Relaxed structures from a DFT study of Si on Ga's site at the Ga core of the 30° Shockley partial in GaAs (F-43m)

They can include metastable forms and reference structures, such as a clean host or a free molecule. Learned potentials proposed many of the starting structures, and made any amorphous part.

The defect in the dipole's cell (As288Ga287Si, charge -1), relaxed in r2SCAN:
576
Lattice="21.4436 -19.6645 0.9696 20.3312 19.6645 -0.8532 0 0 16.0337" pbc="T T T"
As 12.494 9.403 -0.366
Ga 28.729 10.239 -0.28
As 17.193 6.13 -0.191
As 24.151 6.129 -0.153
Ga 19.51 6.942 -0.155
Ga 26.454 6.949 -0.202
As 19.49 9.397 -0.164
As 26.431 9.397 -0.205
Ga 14.825 10.217 -0.24
Ga 21.806 10.214 -0.155
As 14.851 12.683 -0.212
Ga 24.212 3.679 -0.101
As 21.813 12.668 -0.116
Ga 17.185 13.489 -0.132
Ga 24.127 13.491 -0.141
As 24.159 15.943 -0.063
Ga 15.157 0.391 0.033
As 17.243 15.945 -0.044
Ga 19.577 16.778 -0.013
As 12.895 -0.439 0.063
Ga 26.864 -2.856 0.235
Ga 12.954 -2.892 0.264
As 31.652 -3.585 0.4
Ga 10.733 -6.252 0.473
Ga 31.625 -6.074 0.492
As 10.719 -3.847 0.475
As 8.401 -6.997 0.608
Ga 6.133 -2.874 0.745
Ga 34.007 -2.808 0.867
As 6.212 -0.411 0.938
Ga 3.956 0.419 0.983
As 41.181 -0.422 1.109
Ga 38.9 0.417 1.166
As 4.227 2.875 1.216
As 34.16 -0.368 1.303
Ga 6.596 3.664 1.291
As 6.643 6.132 1.377
Ga 34.49 3.762 1.52
As 34.533 6.196 1.544
Ga 8.988 6.921 1.547
Ga 11.328 10.249 1.611
As 11.415 2.792 1.672
As 32.197 2.991 1.688
As 13.686 6.121 1.712
Ga 29.914 6.99 1.67
As 29.9 9.427 1.693
Ga 13.727 3.656 1.783
As 27.623 6.139 1.79
Ga 16.009 6.942 1.797
As 15.998 9.404 1.778
As 22.963 9.393 1.845
Ga 18.323 10.215 1.836
Ga 25.273 10.211 1.809
As 25.269 12.657 1.846
As 18.433 2.856 1.898
As 25.38 2.858 1.905
Ga 20.739 3.672 1.912
Ga 27.671 3.688 1.856
As 20.679 6.125 1.857
Ga 22.989 6.942 1.852
As 18.339 12.672 1.875
Ga 20.661 13.491 1.897
As 9.513 -0.614 1.95
As 23.23 -0.418 2.037
As 30.052 -0.408 1.954
Ga 11.703 0.356 2.045
Ga 18.579 0.405 2.044
Ga 25.529 0.408 1.999
As 20.708 15.946 1.982
Ga 23.03 16.78 1.965
As 16.292 -0.419 2.073
As 18.725 -16.786 2.216
Ga 21.044 -15.957 2.184
As 21.048 -3.684 2.182
Ga 16.403 -2.871 2.198
Ga 23.358 -2.869 2.185
As 21.109 -13.502 2.255
Ga 16.507 -12.662 2.317
Ga 23.433 -12.685 2.267
As 16.509 -10.216 2.334
As 23.454 -10.228 2.29
Ga 18.818 -9.402 2.29
Ga 25.78 -9.417 2.336
As 18.795 -6.952 2.269
As 25.77 -6.958 2.305
Ga 14.16 -6.151 2.336
Ga 21.106 -6.137 2.253
As 14.113 -3.703 2.273
As 28.052 -3.68 2.281
Ga 30.369 -2.825 2.32
Ga 28.094 -6.139 2.376
Ga 32.172 0.654 2.392
As 30.45 -10.261 2.477
Ga 11.885 -9.442 2.457
As 11.872 -7.01 2.477
As 32.793 -6.935 2.532
Ga 9.556 -2.966 2.463
Ga 7.244 -6.189 2.632
As 7.255 -3.755 2.701
Ga 35.134 -6.152 2.756
As 35.19 -3.693 2.848
Ga 37.546 -2.89 2.944
Ga 7.534 0.381 2.935
As 2.811 -0.42 2.975
Ga 0.533 0.419 3.035
As 37.78 -0.437 3.162
Ga 35.507 0.371 3.268
As 7.788 2.829 3.301
As 35.617 2.858 3.468
Ga 10.166 3.584 3.6
As 10.163 6.074 3.583
Ga 33.382 7.003 3.566
As 12.495 9.406 3.643
Ga 31.08 3.855 3.697
As 31.055 6.265 3.683
Ga 12.49 6.926 3.69
Ga 28.744 10.225 3.723
As 14.931 2.846 3.828
As 28.841 2.865 3.841
As 17.189 6.128 3.817
Ga 26.464 6.956 3.802
As 19.489 9.396 3.842
As 26.436 9.402 3.801
Ga 14.825 10.219 3.772
As 14.847 12.685 3.805
As 21.916 2.854 3.926
Ga 17.245 3.67 3.881
Ga 24.214 3.674 3.905
As 24.16 6.127 3.852
Ga 19.508 6.941 3.853
Ga 21.806 10.215 3.852
As 21.816 12.67 3.89
Ga 17.18 13.489 3.884
Ga 24.132 13.493 3.866
As 24.172 15.947 3.942
As 26.63 -0.422 4.05
Ga 22.062 0.403 4.033
Ga 28.907 0.387 3.974
As 17.234 15.946 3.981
Ga 19.566 16.777 4.004
As 12.808 -0.443 4.108
As 19.768 -0.415 4.05
Ga 15.097 0.394 4.055
As 22.182 -16.784 4.18
Ga 17.581 -15.959 4.239
Ga 24.521 -15.96 4.194
As 17.577 -3.688 4.204
As 24.533 -3.692 4.214
Ga 19.875 -2.867 4.175
Ga 26.846 -2.867 4.249
As 17.645 -13.502 4.302
As 24.588 -13.502 4.273
Ga 19.958 -12.682 4.268
Ga 26.926 -12.696 4.339
As 19.971 -10.226 4.292
Ga 15.353 -9.402 4.348
Ga 22.288 -9.412 4.291
As 15.33 -6.958 4.331
As 22.27 -6.957 4.267
Ga 17.633 -6.137 4.272
Ga 24.589 -6.146 4.293
Ga 12.945 -2.891 4.276
As 13.053 -10.232 4.44
As 26.953 -10.229 4.353
As 29.298 -6.937 4.405
As 31.657 -3.585 4.397
Ga 29.288 -9.415 4.457
Ga 10.703 -6.172 4.484
Ga 31.627 -6.072 4.497
As 10.666 -3.729 4.489
As 8.4 -6.999 4.613
Ga 6.161 -2.896 4.747
Ga 34.035 -2.847 4.857
As 6.305 -0.433 4.902
Ga 32.249 0.651 4.872
Ga 4.023 0.412 4.97
As 41.149 -0.422 5.144
Ga 38.865 0.416 5.216
As 4.24 2.872 5.218
As 34.365 -0.432 5.29
Ga 6.603 3.668 5.292
As 6.646 6.134 5.38
Ga 34.51 3.76 5.487
As 34.541 6.196 5.544
As 32.229 2.975 5.642
Ga 8.991 6.919 5.555
Ga 11.327 10.249 5.62
As 11.394 2.795 5.679
As 13.681 6.114 5.722
Ga 29.906 7.009 5.716
As 29.897 9.442 5.723
Ga 13.72 3.646 5.796
Ga 27.665 3.693 5.824
As 27.619 6.144 5.8
Ga 16.007 6.937 5.806
As 15.998 9.398 5.787
Ga 18.324 10.21 5.844
Ga 25.273 10.209 5.817
As 30.237 -0.353 5.943
As 18.436 2.857 5.905
As 25.375 2.859 5.915
Ga 20.742 3.672 5.919
As 20.681 6.125 5.863
Ga 22.991 6.941 5.855
As 22.963 9.392 5.851
As 18.344 12.666 5.881
As 25.267 12.655 5.855
Ga 20.665 13.489 5.904
Ga 18.593 0.406 6.035
Ga 25.487 0.406 6.041
As 20.716 15.944 5.986
Ga 23.037 16.781 5.969
As 16.309 -0.421 6.055
As 23.202 -0.421 6.066
Ga 11.59 0.36 6.084
As 18.716 -16.786 6.228
Ga 21.038 -15.958 6.196
As 21.042 -3.686 6.195
Ga 16.407 -2.872 6.199
Ga 23.35 -2.872 6.197
As 21.107 -13.501 6.266
Ga 16.511 -12.66 6.319
Ga 23.432 -12.682 6.277
As 16.51 -10.214 6.344
As 23.455 -10.224 6.299
Ga 18.819 -9.402 6.3
Ga 25.782 -9.413 6.345
As 18.793 -6.952 6.28
As 25.777 -6.951 6.312
Ga 14.164 -6.152 6.34
Ga 21.103 -6.138 6.264
As 14.117 -3.704 6.275
As 28.073 -3.662 6.283
Ga 30.393 -2.787 6.312
Ga 28.104 -6.126 6.38
As 30.451 -10.264 6.487
Ga 11.884 -9.437 6.452
As 11.874 -7.007 6.453
As 32.789 -6.935 6.542
Ga 7.242 -6.197 6.643
Ga 9.54 -2.973 6.557
As 7.242 -3.763 6.727
Ga 35.128 -6.15 6.776
As 35.171 -3.688 6.881
Ga 37.523 -2.878 6.963
As 9.572 -0.606 7.009
As 2.842 -0.418 6.958
Ga 0.564 0.418 7.024
Ga 7.395 0.394 6.965
As 37.687 -0.417 7.215
Ga 35.398 0.455 7.343
As 7.764 2.831 7.31
As 35.599 2.908 7.484
Ga 10.156 3.573 7.617
As 10.158 6.067 7.596
Ga 33.379 6.994 7.567
As 12.495 9.402 7.649
Ga 31.08 3.726 7.674
As 31.077 6.176 7.685
Ga 12.486 6.922 7.698
Ga 28.73 10.238 7.737
As 14.94 2.843 7.836
As 28.809 2.891 7.838
As 17.193 6.13 7.825
Ga 26.455 6.951 7.81
As 26.431 9.398 7.811
Ga 14.827 10.213 7.78
As 14.853 12.677 7.811
Ga 29.002 0.452 7.903
As 21.913 2.854 7.937
Ga 17.248 3.673 7.887
Ga 24.212 3.678 7.912
As 24.152 6.128 7.863
Ga 19.511 6.941 7.861
As 19.49 9.396 7.852
Ga 21.807 10.213 7.861
As 21.814 12.667 7.899
Ga 17.187 13.486 7.887
Ga 24.128 13.491 7.875
As 26.708 -0.409 8.032
Ga 15.157 0.391 8.049
As 17.246 15.942 7.976
As 24.16 15.943 7.953
Ga 19.58 16.776 8.007
As 12.894 -0.438 8.079
As 19.742 -0.417 8.067
Ga 22.034 0.402 8.052
As 22.192 -16.785 8.184
Ga 24.529 -15.961 8.198
As 17.567 -3.687 8.215
As 24.541 -3.685 8.22
Ga 19.868 -2.868 8.185
Ga 26.857 -2.859 8.245
Ga 17.584 -15.953 8.252
As 17.644 -13.498 8.311
As 24.591 -13.503 8.278
Ga 19.958 -12.68 8.278
Ga 26.929 -12.701 8.347
As 19.974 -10.225 8.3
Ga 22.291 -9.409 8.3
As 15.321 -6.96 8.342
As 22.275 -6.954 8.275
Ga 17.625 -6.138 8.283
Ga 24.594 -6.141 8.299
Ga 12.954 -2.892 8.28
As 13.04 -10.231 8.447
As 26.954 -10.233 8.361
Ga 15.346 -9.407 8.357
As 29.294 -6.939 8.413
As 31.638 -3.588 8.405
Ga 29.286 -9.416 8.463
Ga 10.733 -6.252 8.49
Ga 31.621 -6.075 8.506
As 10.719 -3.847 8.492
As 8.402 -6.997 8.625
Ga 6.134 -2.874 8.761
Ga 33.99 -2.818 8.879
As 6.214 -0.412 8.954
Ga 3.957 0.419 9
As 41.187 -0.425 9.137
Ga 38.908 0.414 9.193
As 4.228 2.875 9.233
As 34.149 -0.369 9.321
Ga 6.597 3.664 9.308
As 6.643 6.132 9.394
Ga 34.501 3.761 9.523
As 34.533 6.195 9.555
Ga 8.988 6.921 9.564
Ga 11.329 10.245 9.627
As 11.415 2.792 9.689
As 32.198 3.001 9.703
As 13.686 6.121 9.729
Ga 29.91 7 9.691
As 29.898 9.435 9.717
Ga 13.728 3.656 9.8
As 27.62 6.146 9.807
Ga 16.01 6.939 9.814
As 16 9.4 9.797
Ga 25.272 10.212 9.825
As 18.432 2.856 9.914
As 25.376 2.86 9.922
Ga 20.739 3.672 9.928
Ga 27.663 3.697 9.854
As 20.679 6.125 9.873
Ga 22.988 6.942 9.867
As 22.963 9.393 9.861
Ga 18.325 10.212 9.853
As 18.342 12.669 9.892
As 25.27 12.658 9.862
Ga 20.664 13.489 9.914
As 9.513 -0.613 9.964
As 30.044 -0.411 9.975
Ga 25.52 0.409 10.019
As 20.712 15.944 10
Ga 23.033 16.779 9.982
As 16.291 -0.419 10.089
As 23.225 -0.418 10.06
Ga 11.702 0.356 10.061
Ga 18.578 0.405 10.06
As 18.731 -16.788 10.229
Ga 21.049 -15.957 10.2
As 21.047 -3.685 10.201
Ga 16.402 -2.871 10.216
Ga 23.357 -2.869 10.203
As 21.11 -13.502 10.273
Ga 16.508 -12.663 10.329
Ga 23.434 -12.685 10.284
As 23.454 -10.227 10.308
Ga 18.818 -9.402 10.307
As 18.795 -6.952 10.286
As 25.77 -6.958 10.321
Ga 21.106 -6.137 10.271
As 14.112 -3.702 10.29
As 28.048 -3.681 10.295
Ga 30.364 -2.833 10.329
As 16.509 -10.217 10.351
Ga 25.78 -9.417 10.352
Ga 14.16 -6.15 10.354
Ga 28.094 -6.141 10.389
Ga 32.155 0.665 10.385
As 30.45 -10.262 10.494
Ga 11.885 -9.439 10.475
As 11.872 -7.007 10.496
As 32.795 -6.939 10.544
Ga 9.556 -2.964 10.48
Ga 7.244 -6.188 10.649
As 7.255 -3.755 10.718
Ga 35.133 -6.152 10.775
As 35.186 -3.686 10.863
Ga 37.548 -2.895 10.961
As 2.818 -0.421 10.994
Ga 7.536 0.381 10.951
Ga 0.542 0.419 11.056
As 37.766 -0.439 11.19
Ga 35.496 0.384 11.266
As 7.789 2.829 11.318
As 35.634 2.861 11.47
Ga 10.166 3.584 11.617
As 10.163 6.074 11.601
Ga 33.385 7 11.577
Ga 31.063 3.857 11.688
As 31.056 6.265 11.706
Ga 12.491 6.925 11.707
As 12.496 9.404 11.66
Ga 28.74 10.231 11.742
As 14.931 2.846 11.845
As 17.19 6.126 11.835
Ga 26.459 6.959 11.817
As 26.434 9.405 11.819
Ga 14.826 10.218 11.789
As 14.849 12.685 11.82
As 21.913 2.855 11.944
As 28.826 2.882 11.851
Ga 17.245 3.669 11.898
Ga 24.21 3.677 11.92
As 24.157 6.129 11.87
Ga 19.508 6.94 11.87
As 19.49 9.395 11.86
Ga 21.807 10.214 11.869
As 21.818 12.668 11.907
Ga 17.183 13.487 11.9
Ga 24.133 13.492 11.883
Ga 28.895 0.413 11.962
As 17.238 15.944 11.996
As 24.174 15.946 11.96
Ga 19.57 16.776 12.02
As 12.807 -0.442 12.125
As 19.763 -0.416 12.068
As 26.63 -0.419 12.073
Ga 15.095 0.394 12.072
Ga 22.055 0.404 12.051
As 22.186 -16.784 12.198
Ga 24.524 -15.96 12.212
As 17.576 -3.689 12.222
As 24.537 -3.689 12.233
Ga 19.874 -2.868 12.192
Ga 17.601 -15.956 12.251
As 17.646 -13.501 12.317
As 24.59 -13.501 12.29
Ga 19.961 -12.68 12.285
As 19.973 -10.225 12.308
Ga 22.29 -9.41 12.308
As 15.329 -6.96 12.349
As 22.273 -6.955 12.285
Ga 17.632 -6.139 12.29
Ga 24.592 -6.144 12.31
Ga 12.944 -2.891 12.293
Ga 26.852 -2.864 12.264
Ga 26.927 -12.696 12.357
As 26.954 -10.229 12.37
Ga 15.353 -9.405 12.365
As 29.298 -6.938 12.42
As 31.65 -3.603 12.402
As 13.052 -10.235 12.456
Ga 29.288 -9.417 12.474
Ga 10.702 -6.17 12.501
Ga 31.629 -6.093 12.513
As 10.665 -3.727 12.507
As 8.398 -6.995 12.632
Ga 6.162 -2.896 12.764
Ga 34.005 -2.857 12.861
As 6.31 -0.434 12.919
Si 32.231 0.674 12.896
Ga 4.028 0.412 12.988
As 41.149 -0.423 13.16
Ga 38.867 0.42 13.232
As 4.242 2.872 13.236
As 34.292 -0.391 13.305
Ga 6.604 3.668 13.31
As 6.647 6.135 13.397
Ga 34.54 3.74 13.491
As 32.231 2.941 13.631
As 34.53 6.178 13.559
Ga 8.991 6.919 13.572
Ga 11.329 10.247 13.637
As 11.394 2.794 13.696
As 13.681 6.114 13.74
Ga 29.901 7.012 13.734
As 29.895 9.443 13.739
Ga 13.72 3.646 13.813
Ga 27.655 3.699 13.843
As 27.615 6.148 13.817
Ga 16.007 6.936 13.823
As 15.999 9.398 13.803
Ga 25.272 10.209 13.836
As 30.273 -0.33 13.916
As 18.435 2.856 13.923
As 25.37 2.861 13.932
Ga 20.741 3.672 13.937
As 20.68 6.125 13.881
Ga 22.989 6.942 13.874
As 22.963 9.392 13.869
Ga 18.325 10.209 13.861
As 18.345 12.666 13.898
As 25.267 12.655 13.874
Ga 20.666 13.489 13.92
As 20.717 15.943 14.003
Ga 23.038 16.781 13.985
As 16.307 -0.421 14.072
As 23.198 -0.422 14.082
Ga 11.59 0.36 14.102
Ga 18.59 0.405 14.053
Ga 25.481 0.41 14.06
As 18.721 -16.783 14.246
Ga 21.044 -15.955 14.214
As 21.043 -3.687 14.212
Ga 16.405 -2.873 14.216
Ga 23.351 -2.872 14.215
As 21.11 -13.498 14.283
Ga 16.507 -12.671 14.335
Ga 23.435 -12.678 14.294
As 23.46 -10.219 14.316
Ga 18.816 -9.406 14.317
As 18.792 -6.955 14.297
As 25.788 -6.94 14.33
Ga 21.102 -6.14 14.281
As 14.116 -3.705 14.292
As 28.092 -3.637 14.302
Ga 30.434 -2.801 14.336
As 16.505 -10.223 14.36
Ga 25.788 -9.405 14.362
Ga 14.163 -6.153 14.357
Ga 28.118 -6.113 14.398
As 30.452 -10.263 14.504
Ga 11.884 -9.439 14.469
As 11.873 -7.008 14.47
As 32.791 -6.936 14.56
Ga 9.54 -2.972 14.575
Ga 7.241 -6.194 14.661
As 7.242 -3.761 14.745
Ga 35.128 -6.142 14.784
As 35.168 -3.671 14.886
Ga 37.525 -2.877 14.974
As 9.574 -0.606 15.033
As 2.844 -0.418 14.973
Ga 0.567 0.419 15.038
Ga 7.396 0.394 14.984
As 37.667 -0.413 15.212
As 7.765 2.831 15.327
Ga 35.383 0.471 15.385
As 35.599 2.917 15.51
Ga 10.156 3.574 15.634
As 10.158 6.067 15.613
Ga 33.381 6.987 15.588
Ga 31.078 3.708 15.716
As 31.082 6.16 15.685
Ga 12.486 6.923 15.716
Ga 29.018 0.462 15.942
As 14.94 2.843 15.853
As 28.803 2.893 15.853
Ga 17.247 3.674 15.905
As 26.72 -0.407 16.033
As 21.913 2.854 15.954
As 19.741 -0.417 16.084
Ga 22.033 0.401 16.07
As 22.193 -16.784 16.202
Ga 24.53 -15.96 16.215
As 17.567 -3.688 16.232
As 24.547 -3.682 16.236
Ga 19.867 -2.869 16.202
Ga 17.588 -15.949 16.27
As 17.643 -13.496 16.33
As 24.592 -13.501 16.295
Ga 19.959 -12.678 16.295
As 19.975 -10.224 16.317
Ga 22.292 -9.407 16.316
As 22.278 -6.952 16.291
Ga 17.624 -6.139 16.299
Ga 24.598 -6.138 16.316
Ga 26.93 -12.699 16.363
As 26.955 -10.23 16.378
Ga 15.345 -9.411 16.374
As 15.321 -6.963 16.358
As 29.297 -6.934 16.432
As 13.04 -10.236 16.462
Ga 29.288 -9.414 16.48
